Relaxed structures from a DFT study of the aqueous cleavage of the Si-O bond of Si(OH)-O at a corner of the cage Si4O6, whose other corners bear H (a cluster model of SiO2) by HF2⁻; 3 further explicit waters

They can include metastable forms and fragments. Learned potentials proposed many of the starting structures.

The reactants' complex (2 F, 11 H, 10 O and 4 Si atoms, charge -1, singlet), relaxed in B3LYP-D4 in a continuum of water:
27
pbc="F F F"
O -2.439 0.963 0.452
Si -1.207 0.916 -0.557
O 0.253 1.252 0.14
Si 1.624 1.212 -0.784
O 1.272 2.273 -2.029
Si -0.103 2.033 -2.918
O 0.022 0.475 -3.482
Si 0.271 -0.73 -2.369
O 1.622 -0.273 -1.529
O -0.98 -0.565 -1.289
O -1.341 1.981 -1.812
F 2.242 -0.516 1.501
F 1.509 -2.632 1.053
O -1.944 -0.579 2.472
O 0.497 0.406 3.305
O -1.156 -2.636 0.797
H -2.334 0.394 1.294
H 2.861 1.582 -0.122
H -0.308 3.017 -3.97
H 0.363 -2.059 -2.954
H 1.874 -1.59 1.261
H -1.085 -0.228 2.821
H -1.689 -1.396 1.976
H 0.47 1.37 3.215
H 1.153 0.108 2.626
H -0.176 -2.676 0.91
H -1.269 -2.102 -0.01

The products' complex (2 F, 11 H, 10 O and 4 Si atoms, charge -1, singlet), relaxed in B3LYP-D4 in a continuum of water:
27
pbc="F F F"
O 0.939 1.759 2.019
Si 1.925 0.744 1.301
O 1.241 -0.701 0.917
Si 1.241 -1.516 -0.519
O 2.584 -0.97 -1.314
Si 2.683 0.665 -1.581
O 1.325 1.035 -2.419
Si -0.142 0.264 -2.498
O -0.037 -0.997 -1.414
O -1.347 1.26 -2.126
O 2.587 1.335 -0.079
F 3.157 0.442 2.285
F -1.453 1.422 2.26
O -1.316 -1.211 2.517
O -2.57 -1.735 0.101
O -2.767 1.068 0.025
H -0.094 1.621 2.11
H 1.222 -2.958 -0.318
H 3.898 1.067 -2.277
H -0.31 -0.26 -3.856
H -2.268 1.268 0.863
H -0.383 -1.349 2.284
H -1.415 -0.225 2.483
H -2.127 -1.645 0.981
H -1.838 -1.691 -0.538
H -1.864 1.219 -1.25
H -2.87 0.089 0.044

An intermediate (2 F, 11 H, 10 O and 4 Si atoms, charge -1, singlet), relaxed in B3LYP-D4 in a continuum of water:
27
pbc="F F F"
O -1.196 2.14 -0.116
Si 0.264 1.435 -0.515
O 1.08 1.75 -1.958
Si 1.964 0.627 -2.755
O 2.864 -0.148 -1.59
Si 2.067 -0.883 -0.33
O 1 -1.921 -1.058
Si -0.072 -1.187 -2.107
O 0.892 -0.52 -3.29
O -0.711 0.052 -1.272
O 1.174 0.297 0.383
F 1.029 2.701 0.298
F -0.961 -2.499 2.012
O -2.334 -0.951 0.773
O -2.067 1.199 2.467
O 0.318 -0.17 3.037
H -1.953 1.682 -0.509
H 2.785 1.176 -3.828
H 2.971 -1.558 0.594
H -1.035 -2.138 -2.655
H -1.549 -1.862 1.457
H -2.386 -0.177 1.394
H -1.808 -0.612 0.009
H -1.778 1.76 1.719
H -1.228 0.799 2.797
H 0.717 0.068 2.174
H -0.049 -1.059 2.87
